Relaxed structures from a DFT study of interstitial W inside the layer in free-standing monolayer 2H-WSe2

They can include metastable forms and reference structures, such as a clean host or a free molecule. Learned potentials proposed many of the starting structures, and made any amorphous part.

A slab (Se72W37, charge +2), relaxed in r2SCAN+rVV10:
109
Lattice="19.7951 0 0 -9.8975 17.143 0 0 0 19" pbc="T T F"
Se 0.001 2.145 7.688
Se -6.389 13.212 7.688
Se 6.391 13.212 7.685
Se 3.311 1.935 7.839
Se 6.61 1.91 7.837
Se 9.899 1.909 7.83
Se 13.188 1.91 7.836
Se 16.486 1.936 7.839
Se -1.671 4.828 7.831
Se 1.673 4.828 7.831
Se 4.962 4.771 7.829
Se 8.254 4.758 7.83
Se 11.544 4.758 7.83
Se 14.835 4.771 7.829
Se -3.291 7.622 7.824
Se 0.001 7.635 7.827
Se 3.293 7.622 7.823
Se 6.597 7.602 7.828
Se 9.899 7.606 7.836
Se 13.201 7.602 7.829
Se -4.9 10.422 7.831
Se 4.903 10.422 7.83
Se 8.228 10.449 7.838
Se 11.57 10.449 7.84
Se -1.634 10.467 7.828
Se 1.636 10.467 7.827
Se -3.229 13.318 7.832
Se 0.001 13.324 7.823
Se 3.23 13.318 7.83
Se -4.915 16.184 7.839
Se -1.634 16.195 7.829
Se 1.636 16.195 7.828
Se 4.917 16.184 7.838
Se 9.901 13.289 7.851
Se -8.21 16.211 7.852
Se 8.212 16.213 7.851
W 3.363 0.035 9.501
W 9.899 0.008 9.501
W 16.434 0.035 9.5
W 0.001 0.54 9.501
W -1.644 2.932 9.501
W 1.646 2.932 9.501
W 4.959 2.876 9.501
W 8.256 2.86 9.501
W 11.541 2.86 9.501
W 14.838 2.876 9.501
W 0.001 5.748 9.501
W 3.322 5.742 9.501
W 6.608 5.708 9.501
W 9.899 5.705 9.501
W 13.19 5.708 9.501
W 16.476 5.742 9.501
W 4.936 8.538 9.5
W 14.862 8.538 9.501
W -1.646 8.572 9.501
W 1.648 8.572 9.501
W 8.237 8.553 9.5
W 11.56 8.552 9.501
W -6.529 11.393 9.502
W -3.268 11.41 9.501
W 0.001 11.425 9.501
W 3.27 11.41 9.5
W 6.532 11.393 9.499
W 9.899 11.356 9.5
W -7.779 14.013 9.501
W 7.78 14.013 9.499
W -4.884 14.243 9.501
W 4.887 14.243 9.499
W -1.613 14.289 9.501
W 1.616 14.289 9.5
W 9.898 15.237 9.501
W -3.277 17.14 9.501
W 3.279 17.14 9.5
Se -8.209 16.211 11.15
Se 8.211 16.211 11.149
Se 3.312 1.935 11.163
Se 6.61 1.91 11.165
Se 9.899 1.909 11.172
Se 13.188 1.909 11.164
Se 16.486 1.935 11.162
Se -1.671 4.828 11.171
Se 1.673 4.828 11.171
Se 4.962 4.771 11.173
Se 8.254 4.758 11.172
Se 11.543 4.758 11.172
Se 14.835 4.771 11.173
Se -3.291 7.622 11.179
Se 0.001 7.635 11.175
Se 3.294 7.622 11.178
Se 6.597 7.603 11.172
Se 9.899 7.606 11.165
Se 13.2 7.602 11.173
Se -4.9 10.422 11.172
Se 4.903 10.422 11.169
Se 8.227 10.449 11.161
Se 11.57 10.449 11.162
Se -1.634 10.467 11.175
Se 1.637 10.467 11.174
Se -3.228 13.318 11.171
Se 0.002 13.324 11.178
Se 3.231 13.318 11.169
Se 9.898 13.289 11.15
Se -4.915 16.184 11.163
Se -1.634 16.195 11.173
Se 1.636 16.195 11.172
Se 4.917 16.183 11.161
Se 0.001 2.145 11.315
Se -6.388 13.212 11.315
Se 6.391 13.212 11.313

A slab (Se72W37, charge +2, net moment 2 μB), relaxed in r2SCAN+rVV10:
109
Lattice="19.7951 0 0 -9.8975 17.143 0 0 0 19" pbc="T T F"
Se -1.659 4.996 7.738
Se 1.661 4.996 7.738
Se -4.75 16.093 7.722
Se 4.752 16.093 7.722
Se 6.591 1.905 7.838
Se 9.899 1.917 7.829
Se 13.206 1.905 7.837
Se 0.001 2.146 7.791
Se 4.944 4.762 7.838
Se 8.248 4.763 7.836
Se 11.549 4.763 7.836
Se 14.853 4.762 7.838
Se 6.61 7.618 7.828
Se 9.899 7.615 7.831
Se 13.188 7.618 7.828
Se -3.327 7.684 7.831
Se 0.001 7.737 7.822
Se 3.329 7.684 7.831
Se -4.948 10.477 7.825
Se -1.644 10.501 7.819
Se 1.646 10.501 7.82
Se 4.95 10.477 7.826
Se 8.252 10.468 7.833
Se 11.546 10.468 7.833
Se -6.531 13.289 7.815
Se -3.249 13.292 7.825
Se 0.001 13.33 7.822
Se 3.252 13.292 7.825
Se 6.533 13.289 7.815
Se -8.101 16.103 7.82
Se 8.104 16.104 7.819
Se -1.604 16.183 7.827
Se 1.606 16.183 7.827
Se 3.214 1.854 7.912
Se 16.583 1.854 7.912
Se 9.899 13.343 7.853
W 9.899 0.011 9.5
W 1.356 0.746 9.5
W 18.441 0.746 9.5
W 4.944 2.856 9.5
W 8.246 2.854 9.5
W 11.551 2.855 9.5
W 14.853 2.856 9.5
W -1.615 3.292 9.5
W 1.617 3.292 9.5
W 6.594 5.718 9.5
W 9.899 5.715 9.5
W 13.203 5.718 9.5
W -3.306 5.786 9.5
W 3.308 5.786 9.5
W 0.001 5.859 9.5
W -1.66 8.629 9.5
W 1.663 8.629 9.5
W 4.975 8.594 9.5
W 8.251 8.565 9.5
W 11.546 8.565 9.5
W 14.822 8.594 9.5
W -6.586 11.415 9.5
W -3.285 11.412 9.5
W 0.001 11.44 9.5
W 3.287 11.412 9.5
W 6.588 11.415 9.5
W 9.899 11.422 9.5
W -8.153 14.196 9.5
W 8.156 14.196 9.5
W -4.872 14.252 9.5
W -1.626 14.276 9.5
W 1.629 14.276 9.5
W 4.875 14.252 9.5
W -6.238 16.866 9.5
W 6.241 16.866 9.5
W -3.247 17.117 9.5
W 3.249 17.117 9.5
Se 3.214 1.854 11.088
Se 16.583 1.855 11.088
Se 9.899 13.343 11.147
Se 6.591 1.905 11.162
Se 9.899 1.917 11.171
Se 13.206 1.905 11.162
Se 0.001 2.146 11.21
Se 4.944 4.762 11.162
Se 8.248 4.763 11.164
Se 11.549 4.763 11.164
Se 14.853 4.762 11.162
Se 6.61 7.618 11.172
Se 9.899 7.615 11.169
Se 13.188 7.618 11.172
Se -3.327 7.684 11.169
Se 0.001 7.737 11.177
Se 3.329 7.684 11.169
Se -4.948 10.477 11.174
Se -1.644 10.501 11.18
Se 1.646 10.501 11.18
Se 4.95 10.477 11.174
Se 8.252 10.468 11.167
Se 11.546 10.468 11.167
Se -6.531 13.288 11.185
Se -3.249 13.292 11.175
Se 0.001 13.33 11.178
Se 3.252 13.292 11.175
Se 6.533 13.289 11.185
Se -8.101 16.103 11.181
Se 8.104 16.104 11.18
Se -1.604 16.183 11.173
Se 1.606 16.183 11.173
Se -1.659 4.997 11.262
Se 1.661 4.996 11.262
Se -4.75 16.093 11.278
Se 4.752 16.093 11.278

A slab (Se72W37), relaxed in r2SCAN+rVV10:
109
Lattice="19.7951 0 0 -9.8975 17.143 0 0 0 19" pbc="T T F"
Se -1.662 5.015 7.741
Se 1.664 5.015 7.741
Se -4.768 16.086 7.728
Se 4.77 16.086 7.729
Se 6.583 1.898 7.841
Se 9.899 1.908 7.83
Se 13.214 1.898 7.841
Se 0.001 2.205 7.795
Se 4.939 4.759 7.84
Se 8.246 4.756 7.839
Se 11.552 4.756 7.839
Se 14.857 4.759 7.84
Se 6.606 7.614 7.832
Se 9.899 7.608 7.831
Se 13.191 7.614 7.832
Se -3.329 7.696 7.831
Se 0.001 7.749 7.822
Se 3.331 7.696 7.83
Se -4.951 10.485 7.823
Se -1.645 10.507 7.822
Se 1.648 10.507 7.822
Se 4.954 10.485 7.823
Se 8.245 10.457 7.837
Se 11.553 10.457 7.837
Se -6.558 13.306 7.835
Se -3.253 13.291 7.823
Se 0.001 13.331 7.821
Se 3.256 13.291 7.823
Se 6.561 13.306 7.836
Se 9.899 13.286 7.823
Se -8.161 16.107 7.84
Se 8.163 16.108 7.84
Se -1.612 16.178 7.832
Se 1.614 16.178 7.832
Se 3.212 1.844 7.912
Se 16.584 1.844 7.913
W 9.899 0.003 9.5
W 1.318 0.776 9.5
W 18.478 0.777 9.5
W 8.245 2.847 9.5
W 11.551 2.847 9.5
W 4.934 2.851 9.5
W 14.862 2.851 9.5
W -1.633 3.307 9.5
W 1.635 3.307 9.5
W 6.591 5.713 9.5
W 9.899 5.709 9.5
W 13.206 5.713 9.5
W -3.31 5.803 9.5
W 3.312 5.803 9.5
W 0.001 5.879 9.5
W -1.66 8.636 9.5
W 1.663 8.636 9.5
W 4.974 8.603 9.5
W 8.252 8.554 9.5
W 11.546 8.555 9.5
W 14.824 8.603 9.5
W -6.579 11.414 9.5
W -3.289 11.414 9.5
W 0.001 11.445 9.5
W 3.292 11.414 9.5
W 6.582 11.414 9.5
W 9.899 11.404 9.5
W 8.249 14.181 9.5
W 11.549 14.18 9.5
W -4.858 14.254 9.5
W -1.629 14.267 9.5
W 1.631 14.267 9.5
W 4.861 14.254 9.5
W -6.281 16.848 9.5
W 6.282 16.848 9.5
W -3.259 17.11 9.5
W 3.261 17.11 9.5
Se 3.212 1.844 11.087
Se 16.584 1.845 11.088
Se 6.583 1.898 11.158
Se 9.898 1.908 11.169
Se 13.214 1.898 11.159
Se 0.001 2.205 11.205
Se 4.94 4.759 11.159
Se 8.246 4.756 11.16
Se 11.552 4.756 11.16
Se 14.857 4.759 11.16
Se 6.606 7.614 11.168
Se 9.899 7.608 11.168
Se 13.191 7.614 11.168
Se -3.329 7.696 11.169
Se 0.001 7.749 11.178
Se 3.331 7.696 11.169
Se -4.951 10.485 11.177
Se -1.645 10.507 11.178
Se 1.648 10.506 11.178
Se 4.954 10.485 11.177
Se 8.245 10.457 11.163
Se 11.553 10.457 11.163
Se -6.558 13.306 11.164
Se -3.253 13.291 11.177
Se 0.001 13.331 11.179
Se 3.256 13.291 11.177
Se 6.561 13.306 11.164
Se 9.899 13.286 11.177
Se -8.161 16.107 11.16
Se 8.163 16.108 11.16
Se -1.612 16.179 11.168
Se 1.614 16.178 11.168
Se -1.662 5.015 11.259
Se 1.664 5.015 11.259
Se -4.768 16.086 11.271
Se 4.77 16.086 11.272

A slab (Se72W37), relaxed in r2SCAN+rVV10:
109
Lattice="19.7951 0 0 -9.8975 17.143 0 0 0 19" pbc="T T F"
Se 0 2.268 7.586
Se -7.929 16.008 7.584
Se 7.939 16.014 7.588
Se 6.608 1.911 7.833
Se 9.9 1.909 7.837
Se 13.191 1.911 7.834
Se -1.675 4.827 7.846
Se 1.679 4.825 7.846
Se 4.959 4.767 7.834
Se 8.253 4.765 7.837
Se 11.546 4.765 7.837
Se 14.84 4.768 7.834
Se -3.301 7.639 7.832
Se 0.003 7.646 7.83
Se 3.305 7.639 7.833
Se 6.603 7.619 7.837
Se 9.9 7.617 7.837
Se 13.196 7.619 7.837
Se -4.931 10.465 7.832
Se -1.642 10.48 7.834
Se 1.648 10.48 7.834
Se 4.937 10.465 7.833
Se 8.251 10.469 7.834
Se 11.549 10.468 7.833
Se -6.554 13.279 7.846
Se -3.274 13.322 7.829
Se 0.003 13.33 7.834
Se 3.28 13.322 7.83
Se 6.561 13.281 7.845
Se -4.877 16.183 7.845
Se -1.628 16.186 7.832
Se 1.635 16.186 7.832
Se 4.884 16.185 7.846
Se 3.299 1.904 7.871
Se 16.498 1.907 7.87
Se 9.9 13.337 7.87
W 0.008 0.001 8.375
W 6.641 0.005 9.502
W 9.9 0.001 9.503
W 13.16 0.006 9.502
W -1.625 2.913 9.501
W 1.626 2.912 9.501
W 4.964 2.866 9.502
W 8.252 2.861 9.503
W 11.546 2.862 9.503
W 14.835 2.867 9.502
W -3.32 5.748 9.502
W 3.324 5.747 9.502
W 6.604 5.716 9.503
W 9.9 5.716 9.503
W 13.195 5.717 9.503
W 0.003 5.761 9.502
W -4.946 8.573 9.503
W -1.646 8.584 9.503
W 1.651 8.584 9.503
W 4.952 8.573 9.503
W 8.251 8.569 9.503
W 11.548 8.569 9.503
W -6.579 11.393 9.502
W -3.286 11.425 9.503
W 0.003 11.43 9.503
W 3.292 11.426 9.503
W 6.585 11.395 9.502
W 9.901 11.414 9.501
W -8.185 14.281 9.5
W -4.906 14.264 9.501
W -1.638 14.281 9.502
W 1.644 14.281 9.503
W 4.913 14.265 9.502
W 8.192 14.282 9.501
W -6.561 17.094 9.5
W 6.566 17.099 9.501
W 0.009 0 10.628
Se 3.298 1.903 11.131
Se 16.499 1.906 11.133
Se 9.901 13.337 11.131
Se 6.607 1.911 11.171
Se 9.899 1.909 11.168
Se 13.192 1.911 11.171
Se -1.674 4.825 11.157
Se 1.678 4.824 11.157
Se 4.959 4.766 11.171
Se 8.253 4.765 11.169
Se 11.546 4.765 11.169
Se 14.841 4.767 11.171
Se -3.301 7.639 11.173
Se 0.003 7.645 11.176
Se 3.306 7.638 11.173
Se 6.603 7.619 11.168
Se 9.9 7.618 11.168
Se 13.196 7.619 11.168
Se -4.932 10.465 11.173
Se -1.643 10.48 11.172
Se 1.648 10.48 11.172
Se 4.938 10.466 11.173
Se 8.252 10.47 11.17
Se 11.549 10.469 11.171
Se -6.555 13.28 11.156
Se -3.275 13.322 11.176
Se 0.003 13.33 11.172
Se 3.281 13.323 11.176
Se 6.562 13.282 11.158
Se -4.879 16.184 11.157
Se -1.629 16.186 11.172
Se 1.635 16.187 11.173
Se 4.886 16.185 11.157
Se 0 2.268 11.414
Se -7.929 16.008 11.416
Se 7.939 16.014 11.413

A slab (Se72W37, net moment 2 μB), relaxed in r2SCAN+rVV10:
109
Lattice="19.7951 0 0 -9.8975 17.143 0 0 0 19" pbc="T T F"
Se 6.306 13.161 7.612
Se 0.006 2.141 7.788
Se 4.872 10.39 7.827
Se 1.614 10.459 7.848
Se -6.4 13.229 7.794
Se 3.196 13.314 7.838
Se 3.293 1.913 7.921
Se 6.595 1.9 7.9
Se 9.897 1.908 7.88
Se 13.199 1.909 7.886
Se 16.506 1.943 7.903
Se -1.669 4.833 7.885
Se 1.666 4.827 7.883
Se 4.954 4.756 7.879
Se 8.253 4.752 7.876
Se 11.546 4.757 7.879
Se 14.839 4.773 7.879
Se -3.295 7.626 7.87
Se -0.009 7.635 7.865
Se 3.279 7.609 7.851
Se 6.597 7.593 7.86
Se 9.905 7.61 7.879
Se 13.201 7.608 7.878
Se -4.904 10.431 7.888
Se 8.24 10.447 7.859
Se -1.645 10.467 7.868
Se 11.58 10.464 7.897
Se -3.24 13.32 7.891
Se -0.017 13.324 7.858
Se 9.929 13.298 7.941
Se -4.945 16.18 7.924
Se -1.648 16.196 7.886
Se 1.635 16.2 7.868
Se 4.936 16.197 7.871
Se -8.259 16.194 8.001
Se 8.225 16.224 7.95
W 7.739 13.943 9.393
W 9.899 0.006 9.546
W 11.545 2.857 9.547
W 3.317 5.747 9.543
W 6.604 5.706 9.539
W 9.898 5.707 9.543
W 13.191 5.712 9.547
W -0.002 5.764 9.55
W 4.922 8.529 9.52
W -1.647 8.576 9.543
W 1.641 8.573 9.53
W 8.232 8.556 9.528
W 11.564 8.556 9.548
W -0.005 11.423 9.533
W 3.257 11.4 9.506
W 6.497 11.368 9.476
W 4.869 14.222 9.483
W 1.603 14.284 9.527
W 3.288 17.131 9.538
W 3.345 0.028 9.606
W 16.445 0.042 9.566
W -0.012 0.535 9.621
W 4.95 2.873 9.562
W 8.253 2.857 9.551
W 14.844 2.883 9.552
W -1.629 2.961 9.571
W 1.643 2.957 9.571
W -3.319 5.751 9.55
W -4.932 8.541 9.55
W -6.511 11.398 9.571
W -3.262 11.407 9.554
W 9.897 11.36 9.553
W -7.805 14.021 9.621
W -4.874 14.233 9.579
W -1.613 14.285 9.551
W 9.824 15.208 9.65
W -3.284 17.135 9.566
Se 3.307 1.948 11.242
Se 6.607 1.911 11.22
Se 9.902 1.907 11.215
Se 13.195 1.898 11.205
Se 16.488 1.953 11.22
Se 4.96 4.78 11.217
Se 8.252 4.762 11.212
Se 11.542 4.758 11.213
Se 14.834 4.777 11.22
Se -1.671 4.855 11.228
Se 1.674 4.857 11.224
Se -3.289 7.629 11.225
Se 3.29 7.632 11.21
Se 6.59 7.611 11.197
Se 9.889 7.616 11.2
Se 13.199 7.604 11.218
Se 0.003 7.65 11.216
Se -4.889 10.416 11.228
Se 4.894 10.423 11.173
Se 11.568 10.447 11.216
Se -1.625 10.466 11.219
Se 1.639 10.47 11.197
Se 8.198 10.463 11.181
Se -3.211 13.309 11.231
Se 0.008 13.318 11.217
Se 3.237 13.309 11.173
Se 10.006 13.272 11.243
Se 4.931 16.148 11.189
Se -4.91 16.179 11.245
Se -1.627 16.192 11.223
Se 1.645 16.185 11.206
Se 6.406 13.211 11.263
Se -8.22 16.205 11.261
Se 8.278 16.372 11.263
Se 0.019 2.201 11.385
Se -6.352 13.202 11.388

A slab (Se72W37, charge +1, net moment 1 μB), relaxed in r2SCAN+rVV10:
109
Lattice="19.7951 0 0 -9.8975 17.143 0 0 0 19" pbc="T T F"
Se -1.66 5.002 7.74
Se 1.662 5.002 7.74
Se -4.748 16.086 7.725
Se 4.751 16.086 7.725
Se 6.59 1.901 7.839
Se 9.899 1.912 7.829
Se 13.208 1.901 7.839
Se 0.001 2.16 7.788
Se 4.943 4.757 7.839
Se 8.248 4.761 7.838
Se 11.55 4.761 7.838
Se 14.855 4.757 7.84
Se 6.609 7.617 7.83
Se 9.899 7.615 7.832
Se 13.188 7.617 7.83
Se -3.328 7.687 7.831
Se 0.001 7.74 7.821
Se 3.331 7.687 7.831
Se -4.949 10.479 7.825
Se -1.644 10.5 7.821
Se 1.646 10.5 7.821
Se 4.951 10.479 7.824
Se 8.25 10.471 7.835
Se 11.547 10.471 7.835
Se -6.532 13.299 7.828
Se -3.243 13.288 7.821
Se 0.001 13.327 7.82
Se 3.246 13.288 7.821
Se 6.535 13.299 7.828
Se 9.899 13.34 7.845
Se -8.102 16.102 7.824
Se 8.105 16.103 7.824
Se -1.605 16.179 7.829
Se 1.607 16.179 7.829
Se 3.212 1.845 7.914
Se 16.585 1.845 7.914
W 9.899 0.006 9.5
W 1.334 0.762 9.5
W 18.462 0.763 9.5
W 4.941 2.849 9.5
W 14.856 2.849 9.5
W 8.248 2.852 9.5
W 11.55 2.852 9.5
W -1.616 3.296 9.5
W 1.619 3.295 9.5
W 6.594 5.716 9.499
W 9.899 5.714 9.5
W 13.204 5.716 9.5
W -3.308 5.791 9.5
W 3.31 5.791 9.5
W 0.001 5.867 9.5
W -1.659 8.629 9.5
W 1.662 8.628 9.5
W 4.975 8.597 9.499
W 8.252 8.566 9.5
W 11.546 8.566 9.5
W 14.822 8.597 9.5
W -6.583 11.414 9.5
W -3.285 11.412 9.5
W 0.001 11.44 9.5
W 3.288 11.412 9.5
W 6.585 11.414 9.5
W 9.899 11.426 9.5
W -8.182 14.204 9.5
W 8.185 14.204 9.5
W -4.846 14.252 9.5
W -1.624 14.267 9.5
W 1.627 14.267 9.5
W 4.849 14.252 9.5
W -6.254 16.853 9.5
W 6.256 16.853 9.5
W -3.247 17.113 9.5
W 3.25 17.113 9.5
Se 3.212 1.845 11.086
Se 16.585 1.845 11.085
Se 6.59 1.901 11.16
Se 9.899 1.912 11.17
Se 13.208 1.901 11.16
Se 0.001 2.16 11.212
Se 4.943 4.757 11.16
Se 8.248 4.761 11.161
Se 11.55 4.761 11.162
Se 14.855 4.757 11.16
Se 6.609 7.617 11.169
Se 9.899 7.615 11.167
Se 13.188 7.617 11.17
Se -3.328 7.687 11.169
Se 0.001 7.74 11.178
Se 3.331 7.687 11.168
Se -4.949 10.479 11.175
Se -1.644 10.5 11.179
Se 1.646 10.499 11.179
Se 4.951 10.479 11.175
Se 8.25 10.471 11.165
Se 11.547 10.471 11.165
Se -6.531 13.299 11.172
Se -3.243 13.288 11.179
Se 0.001 13.327 11.18
Se 3.245 13.288 11.179
Se 6.534 13.299 11.172
Se 9.899 13.34 11.155
Se -8.102 16.102 11.176
Se 8.105 16.103 11.176
Se -1.605 16.179 11.171
Se 1.607 16.179 11.171
Se -1.66 5.002 11.26
Se 1.662 5.002 11.259
Se -4.748 16.086 11.274
Se 4.751 16.086 11.275

A slab (Se72W37, charge +1, net moment 1 μB), relaxed in r2SCAN+rVV10:
109
Lattice="19.7951 0 0 -9.8975 17.143 0 0 0 19" pbc="T T F"
Se 6.335 13.173 7.632
Se 0.008 2.154 7.772
Se 3.281 7.612 7.846
Se 4.878 10.391 7.827
Se -6.407 13.236 7.777
Se 3.303 1.918 7.9
Se 6.605 1.9 7.888
Se 9.904 1.903 7.876
Se 13.202 1.905 7.887
Se 16.503 1.949 7.904
Se 8.257 4.745 7.867
Se -1.672 4.842 7.873
Se 1.668 4.833 7.871
Se 4.957 4.756 7.866
Se 11.55 4.75 7.872
Se 14.839 4.775 7.873
Se -3.298 7.633 7.865
Se -0.009 7.642 7.86
Se 6.595 7.584 7.852
Se 9.906 7.595 7.868
Se 13.201 7.606 7.869
Se -4.912 10.437 7.879
Se 8.23 10.425 7.851
Se -1.647 10.477 7.868
Se 1.622 10.468 7.852
Se 11.568 10.454 7.885
Se -3.243 13.328 7.886
Se -0.01 13.33 7.862
Se 3.219 13.321 7.854
Se 9.945 13.293 7.918
Se -4.937 16.186 7.908
Se -1.639 16.196 7.882
Se 1.646 16.198 7.873
Se 4.951 16.197 7.884
Se 8.237 16.255 7.938
Se -8.261 16.203 7.973
W 7.78 13.861 9.432
W 9.905 0.005 9.547
W 4.956 2.871 9.549
W 8.259 2.854 9.544
W 11.548 2.854 9.545
W 3.32 5.744 9.533
W 6.606 5.698 9.531
W 9.9 5.698 9.536
W 13.191 5.712 9.542
W -3.32 5.755 9.544
W -0.002 5.765 9.54
W 4.926 8.528 9.517
W 8.236 8.538 9.522
W 11.558 8.549 9.538
W 14.856 8.548 9.544
W -1.65 8.582 9.539
W 1.644 8.575 9.527
W 6.507 11.339 9.492
W -3.275 11.416 9.549
W -0.004 11.428 9.535
W 3.271 11.4 9.513
W 9.882 11.351 9.536
W 4.9 14.233 9.501
W -1.616 14.288 9.55
W 1.613 14.286 9.534
W 3.299 17.13 9.545
W 3.346 0.031 9.581
W 16.452 0.05 9.573
W -0.019 0.543 9.599
W 14.843 2.887 9.55
W -1.633 2.97 9.559
W 1.658 2.956 9.555
W -6.535 11.397 9.556
W -7.824 14.03 9.588
W -4.886 14.25 9.567
W 9.809 15.215 9.626
W -3.281 17.138 9.557
Se 3.313 1.946 11.223
Se 6.611 1.911 11.212
Se 9.904 1.906 11.215
Se 13.198 1.902 11.208
Se 16.491 1.968 11.218
Se 4.961 4.775 11.208
Se 8.253 4.756 11.207
Se 11.545 4.756 11.21
Se 14.835 4.783 11.217
Se -1.67 4.861 11.221
Se 1.677 4.855 11.213
Se -3.294 7.636 11.219
Se 3.291 7.627 11.204
Se 6.591 7.597 11.193
Se 9.893 7.602 11.196
Se 13.196 7.606 11.213
Se 0.002 7.651 11.209
Se -4.907 10.426 11.219
Se 4.895 10.409 11.186
Se 8.202 10.432 11.18
Se 11.553 10.445 11.201
Se -1.634 10.473 11.214
Se 1.641 10.471 11.197
Se -3.226 13.319 11.225
Se 0.007 13.322 11.218
Se 3.249 13.312 11.179
Se 9.931 13.269 11.219
Se -8.23 16.217 11.239
Se -4.916 16.188 11.23
Se -1.628 16.194 11.221
Se 1.65 16.186 11.212
Se 4.946 16.159 11.201
Se 6.41 13.194 11.294
Se 8.299 16.41 11.268
Se 0.027 2.205 11.365
Se -6.389 13.215 11.368

A slab (Se72W37, charge +1, net moment 1 μB), relaxed in r2SCAN+rVV10:
109
Lattice="19.7951 0 0 -9.8975 17.143 0 0 0 19" pbc="T T F"
Se 0.001 2.157 7.687
Se -6.38 13.208 7.688
Se 6.381 13.209 7.684
Se 3.304 1.938 7.839
Se 6.604 1.908 7.84
Se 9.898 1.91 7.832
Se 13.192 1.908 7.839
Se 16.493 1.938 7.839
Se -1.67 4.836 7.832
Se 1.671 4.836 7.832
Se 4.96 4.772 7.83
Se 8.253 4.759 7.831
Se 11.543 4.759 7.832
Se 14.836 4.772 7.83
Se -3.29 7.625 7.823
Se 0 7.64 7.826
Se 3.29 7.624 7.822
Se 6.596 7.605 7.829
Se 9.898 7.613 7.838
Se 13.201 7.605 7.83
Se -4.895 10.421 7.832
Se 4.896 10.422 7.83
Se -1.632 10.466 7.826
Se 1.631 10.466 7.825
Se 8.223 10.457 7.838
Se 11.575 10.457 7.839
Se -3.225 13.314 7.833
Se 0 13.323 7.822
Se 3.225 13.315 7.83
Se -4.918 16.178 7.84
Se -1.636 16.195 7.831
Se 1.636 16.195 7.83
Se 4.919 16.178 7.838
Se 9.9 13.292 7.858
Se -8.21 16.212 7.86
Se 8.212 16.213 7.858
W 3.363 0.037 9.501
W 9.898 0.008 9.501
W 16.434 0.036 9.5
W 0.001 0.544 9.501
W -1.632 2.943 9.501
W 1.633 2.943 9.502
W 4.954 2.878 9.501
W 8.254 2.86 9.501
W 11.542 2.86 9.501
W 14.843 2.877 9.501
W -3.319 5.747 9.501
W 3.32 5.747 9.501
W 6.606 5.711 9.5
W 9.898 5.709 9.5
W 13.19 5.71 9.501
W 0 5.759 9.501
W -4.931 8.538 9.501
W 4.931 8.538 9.5
W -1.644 8.574 9.502
W 1.645 8.574 9.501
W 8.233 8.558 9.499
W 11.563 8.558 9.5
W -6.515 11.4 9.501
W -3.26 11.406 9.502
W 0 11.423 9.501
W 3.261 11.407 9.499
W 6.516 11.4 9.499
W 9.898 11.357 9.5
W -7.777 14.014 9.501
W 7.778 14.014 9.499
W -4.882 14.229 9.502
W 4.883 14.229 9.499
W -1.611 14.288 9.502
W 1.612 14.288 9.5
W 9.898 15.239 9.5
W -3.279 17.137 9.502
W 3.28 17.137 9.5
Se 9.896 13.291 11.141
Se -8.21 16.212 11.142
Se 8.21 16.21 11.141
Se 3.304 1.938 11.163
Se 6.604 1.908 11.163
Se 9.898 1.91 11.17
Se 13.192 1.907 11.162
Se 16.492 1.937 11.162
Se -1.67 4.835 11.17
Se 1.671 4.836 11.17
Se 4.96 4.772 11.171
Se 8.253 4.76 11.17
Se 11.543 4.759 11.17
Se 14.836 4.771 11.172
Se -3.29 7.624 11.18
Se 0.001 7.64 11.177
Se 3.291 7.625 11.179
Se 6.596 7.606 11.17
Se 9.898 7.614 11.162
Se 13.2 7.605 11.171
Se -4.895 10.421 11.171
Se 4.896 10.422 11.168
Se -1.631 10.466 11.177
Se 1.633 10.466 11.176
Se 8.222 10.457 11.161
Se 11.574 10.457 11.162
Se -3.224 13.315 11.171
Se 0.001 13.323 11.18
Se 3.226 13.315 11.169
Se -4.918 16.178 11.163
Se -1.635 16.195 11.172
Se 1.637 16.195 11.171
Se 4.919 16.177 11.161
Se 0.001 2.156 11.315
Se -6.381 13.208 11.316
Se 6.381 13.208 11.312
